Relaxed structures: I4/mmm Ba2ZrS4(001) on I41/amd ThSiO4(110)

4 cells of Ba2ZrS4(001) on 3 of ThSiO4(110), with [100] along [1-10]; the film is strained by +1.6% and −4.2% in the plane and +0.9% along its normal. The learned potential PET-MAD placed the film on the substrate, for up to three pairs of terminations. DFT then relaxed up to 6 Å on each side of the interface, with the rest of the substrate held and the rest of the film rigid, and the same atoms of each slab alone.

The interface (24 Ba, 96 O, 48 S, 24 Si, 24 Th and 12 Zr atoms), relaxed in r2SCAN+rVV10:
228
Lattice="-8.5313 5.3604 0 -0.7864 -10.7208 0 0 0 56" pbc="T T F"
O -2.158 -9.453 6.821
O -1.992 -6.628 6.812
O -4.739 -4.093 6.821
O -4.573 -1.268 6.812
O -7.321 1.268 6.821
O -7.155 4.093 6.812
Si -2.077 -8.038 7.625
Si -4.659 -2.678 7.625
Si -7.241 2.683 7.625
Th -6.341 -5.362 7.781
Th -8.923 -0.001 7.781
Th -2.973 -0.001 7.781
O -3.444 -8.332 8.564
O -0.713 -7.737 8.569
O -6.025 -2.971 8.564
O -3.295 -2.376 8.569
O -8.607 2.389 8.564
O -5.876 2.984 8.569
O -7.983 -4.978 9.347
O -2.033 -4.978 9.347
O -4.615 0.383 9.347
O -4.707 -5.738 9.354
O -7.288 -0.378 9.354
O -1.339 -0.378 9.354
Si -0.786 -10.719 10.226
Th -5.05 -8.038 10.221
Si -3.368 -5.358 10.226
Th -7.632 -2.678 10.221
Th -1.682 -2.678 10.221
Si -5.949 0.002 10.226
O -0.975 -9.367 11.116
O -3.176 -6.707 11.12
O -3.557 -4.007 11.116
O -5.758 -1.347 11.12
O -6.138 1.354 11.116
O -8.34 4.014 11.12
O -6.153 -6.717 11.842
O -6.535 -4.002 11.845
O -0.585 -4.002 11.845
O -8.734 -1.357 11.842
O -2.785 -1.356 11.842
O -3.167 1.359 11.845
Th -2.077 -8.041 12.727
Si -6.343 -5.36 12.727
Si -0.393 -5.36 12.727
Th -4.659 -2.68 12.727
Si -2.975 0 12.727
Th -7.24 2.68 12.727
O -7.653 -5.77 13.618
O -1.703 -5.77 13.618
O -5.033 -4.95 13.618
O -4.285 -0.41 13.618
O -7.614 0.41 13.618
O -1.665 0.41 13.618
O -3.742 -7.631 14.355
O -8.944 -3.09 14.355
O -2.994 -3.09 14.355
O -6.324 -2.27 14.355
O -0.374 -2.27 14.355
O -5.576 2.27 14.355
Th -3.368 -5.36 15.246
Si -7.634 -2.68 15.246
Si -1.684 -2.68 15.246
Th -5.95 0 15.246
Th 0 0 15.246
Si -4.266 2.68 15.246
O -5.251 -6.682 16.137
O -7.434 -4.039 16.137
O -1.485 -4.038 16.137
O -7.833 -1.322 16.137
O -1.883 -1.322 16.137
O -4.066 1.322 16.137
O -1.878 -9.399 16.874
O -2.277 -6.682 16.874
O -4.46 -4.038 16.874
O -4.858 -1.322 16.874
O -7.041 1.322 16.874
O -7.44 4.038 16.874
Si -2.077 -8.041 17.765
Th -6.343 -5.36 17.765
Th -0.393 -5.36 17.765
Si -4.659 -2.68 17.765
Th -2.975 0 17.765
Si -7.24 2.68 17.765
O -3.388 -8.45 18.656
O -0.767 -7.631 18.656
O -5.969 -3.09 18.656
O -3.349 -2.27 18.656
O -8.551 2.27 18.656
O -5.93 3.09 18.656
O -4.678 -5.77 19.392
O -8.008 -4.951 19.392
O -2.058 -4.95 19.392
O -7.26 -0.41 19.392
O -1.31 -0.41 19.392
O -4.639 0.41 19.392
Si -3.368 -5.36 20.284
Th -7.634 -2.68 20.284
Th -1.684 -2.68 20.284
Si -5.95 0 20.284
Si 0 0 20.284
Th -4.266 2.68 20.284
O -3.566 -3.99 21.146
O -0.984 -9.357 21.164
O -3.173 -6.708 21.186
O -5.754 -1.356 21.164
O -6.16 1.355 21.174
O -8.341 3.997 21.169
O -6.143 -6.736 21.897
O -6.572 -4.013 21.896
O -2.764 -1.313 21.889
O -0.635 -4.014 21.97
O -8.741 -1.354 21.973
O -3.158 1.371 21.963
Th -2.074 -8.054 22.805
Si -6.339 -5.371 22.769
Th -4.623 -2.658 22.756
Si -2.909 0.008 22.845
Th -7.295 2.647 22.802
Si -0.412 -5.364 22.877
O -7.674 -5.819 23.628
O -5.007 -4.939 23.622
O -7.625 0.418 23.746
O -1.549 0.398 23.678
O -1.724 -5.76 23.789
O -4.209 -0.378 23.77
O -2.977 -2.944 24.299
O -6.287 -2.138 24.287
O -5.609 2.205 24.325
O -3.734 -7.642 24.464
O -9.012 -3.062 24.479
O -0.318 -2.355 24.677
Si -7.565 -2.667 25.204
Si -5.152 -7.954 25.251
Th -9.113 -5.355 25.335
Th -3.45 -5.39 25.295
Th -5.885 -0.016 25.334
Si -1.821 -2.518 25.422
O -7.213 -4.114 25.786
O -5.478 -6.527 25.931
O -7.719 -1.34 26.127
O -1.868 -1.044 26.128
O -4.302 1.554 26.319
O -2.238 -3.785 26.409
S -3.124 -6.689 27.999
S -5.281 -0.631 28.098
Ba -2.41 0.695 28.113
S -8.497 -4.692 28.253
S -8.663 2.346 28.262
Ba -5.718 3.306 28.335
Ba -3.934 -3.491 28.619
Ba -8.507 -0.935 28.553
S -3.981 1.839 30.541
S -5.476 -5.53 30.582
Zr -7.799 -4.31 30.64
Zr -0.658 -2.925 30.623
S -2.795 -1.435 30.604
S -6.293 -2.408 30.712
S -1.306 -8.273 30.81
S -2.121 -4.858 30.819
Zr -3.382 -6.896 30.852
Zr -5.098 -0.326 30.862
S -7.199 0.921 30.901
S -7.901 4.314 31.232
Ba -4.191 -3.65 33.048
Ba -8.456 -0.969 33.048
Ba -1.665 0.371 33.048
Ba -5.93 3.051 33.048
S -3.323 -7.002 33.372
S -7.589 -4.322 33.372
S -0.797 -2.981 33.372
S -5.063 -0.301 33.372
S -4.193 -3.653 36.131
S -8.459 -0.973 36.131
S -1.667 0.367 36.131
S -5.933 3.047 36.131
Ba -3.322 -7.002 36.453
Ba -7.587 -4.322 36.453
Ba -0.796 -2.982 36.453
Ba -5.061 -0.301 36.453
S -1.185 -8.343 38.725
S -5.451 -5.663 38.725
S -2.061 -4.991 38.73
Zr -4.193 -3.65 38.73
S -6.327 -2.311 38.73
S -2.925 -1.643 38.725
Zr -8.459 -0.969 38.73
Zr -1.667 0.371 38.73
S -7.19 1.037 38.725
S -3.801 1.709 38.73
Zr -5.933 3.051 38.73
S -8.066 4.39 38.73
Ba -3.321 -7 41.004
Ba -7.586 -4.32 41.004
Ba -0.795 -2.979 41.004
Ba -5.06 -0.299 41.004
S -4.193 -3.651 41.328
S -8.458 -0.971 41.328
S -1.667 0.369 41.328
S -5.932 3.049 41.328
S -3.323 -7.003 44.087
S -7.589 -4.323 44.087
S -0.797 -2.983 44.087
S -5.063 -0.303 44.087
Ba -4.191 -3.652 44.409
Ba -8.457 -0.971 44.409
Ba -1.666 0.369 44.409
Ba -5.931 3.049 44.409
S -1.19 -8.343 46.694
Zr -3.32 -7.006 46.72
S -5.455 -5.663 46.694
S -2.064 -4.991 46.651
Zr -7.586 -4.326 46.72
Zr -0.794 -2.986 46.72
S -6.33 -2.311 46.651
S -2.929 -1.642 46.694
Zr -5.06 -0.306 46.72
S -7.195 1.038 46.694
S -3.804 1.709 46.651
S -8.069 4.39 46.651
Ba -4.186 -3.651 48.854
Ba -8.452 -0.971 48.854
Ba -1.66 0.369 48.854
Ba -5.926 3.049 48.854
S -3.323 -7.007 49.272
S -7.589 -4.327 49.272
S -0.797 -2.987 49.272
S -5.062 -0.307 49.272

The strained slab of I4/mmm Ba2ZrS4(001) alone (24 Ba, 48 S and 12 Zr atoms), relaxed in r2SCAN+rVV10:
84
Lattice="-8.5313 5.3604 0 -0.7864 -10.7208 0 0 0 34.56" pbc="T T F"
S -3.376 -6.969 6.723
S -7.632 -4.284 6.724
S -0.85 -2.939 6.722
S -5.106 -0.271 6.725
Ba -4.234 -3.611 7.128
Ba -8.492 -0.942 7.131
Ba -1.708 0.4 7.129
Ba -5.968 3.089 7.13
S -1.234 -8.312 9.308
Zr -3.374 -6.96 9.277
S -5.494 -5.622 9.311
Zr -7.64 -4.28 9.281
Zr -0.848 -2.94 9.277
S -2.973 -1.609 9.314
Zr -5.113 -0.26 9.281
S -7.234 1.077 9.306
S -2.068 -4.978 9.352
S -6.35 -2.287 9.357
S -3.817 1.729 9.356
S -8.08 4.407 9.353
Ba -4.234 -3.616 11.601
Ba -8.5 -0.935 11.601
Ba -1.708 0.405 11.601
Ba -5.974 3.085 11.601
S -3.367 -6.968 11.925
S -7.632 -4.288 11.925
S -0.841 -2.947 11.925
S -5.106 -0.267 11.925
S -4.237 -3.619 14.684
S -8.502 -0.939 14.684
S -1.711 0.401 14.684
S -5.976 3.081 14.684
Ba -3.365 -6.968 15.007
Ba -7.631 -4.288 15.007
Ba -0.839 -2.948 15.007
Ba -5.105 -0.267 15.007
S -1.229 -8.309 17.278
S -5.494 -5.629 17.278
S -2.105 -4.957 17.283
Zr -4.237 -3.616 17.284
S -6.37 -2.277 17.283
S -2.968 -1.609 17.278
Zr -8.503 -0.935 17.284
Zr -1.711 0.405 17.284
S -7.234 1.071 17.278
S -3.844 1.743 17.283
Zr -5.977 3.085 17.284
S -8.11 4.423 17.283
Ba -3.364 -6.966 19.557
Ba -7.63 -4.286 19.557
Ba -0.838 -2.946 19.557
Ba -5.104 -0.265 19.557
S -4.236 -3.618 19.881
S -8.502 -0.937 19.881
S -1.71 0.403 19.881
S -5.976 3.083 19.881
S -3.367 -6.97 22.64
S -7.633 -4.289 22.64
S -0.841 -2.949 22.64
S -5.107 -0.269 22.64
Ba -4.235 -3.618 22.962
Ba -8.501 -0.938 22.962
Ba -1.709 0.403 22.962
Ba -5.975 3.083 22.962
S -1.233 -8.309 25.247
S -5.499 -5.629 25.247
S -2.108 -4.957 25.204
S -6.373 -2.277 25.204
S -2.973 -1.609 25.247
S -7.239 1.072 25.247
S -3.847 1.743 25.204
S -8.113 4.423 25.204
Zr -3.364 -6.973 25.274
Zr -7.629 -4.292 25.274
Zr -0.838 -2.952 25.274
Zr -5.103 -0.272 25.274
Ba -4.229 -3.617 27.408
Ba -8.495 -0.937 27.408
Ba -1.704 0.403 27.408
Ba -5.969 3.083 27.408
S -3.367 -6.973 27.825
S -7.632 -4.293 27.825
S -0.84 -2.953 27.825
S -5.106 -0.273 27.825
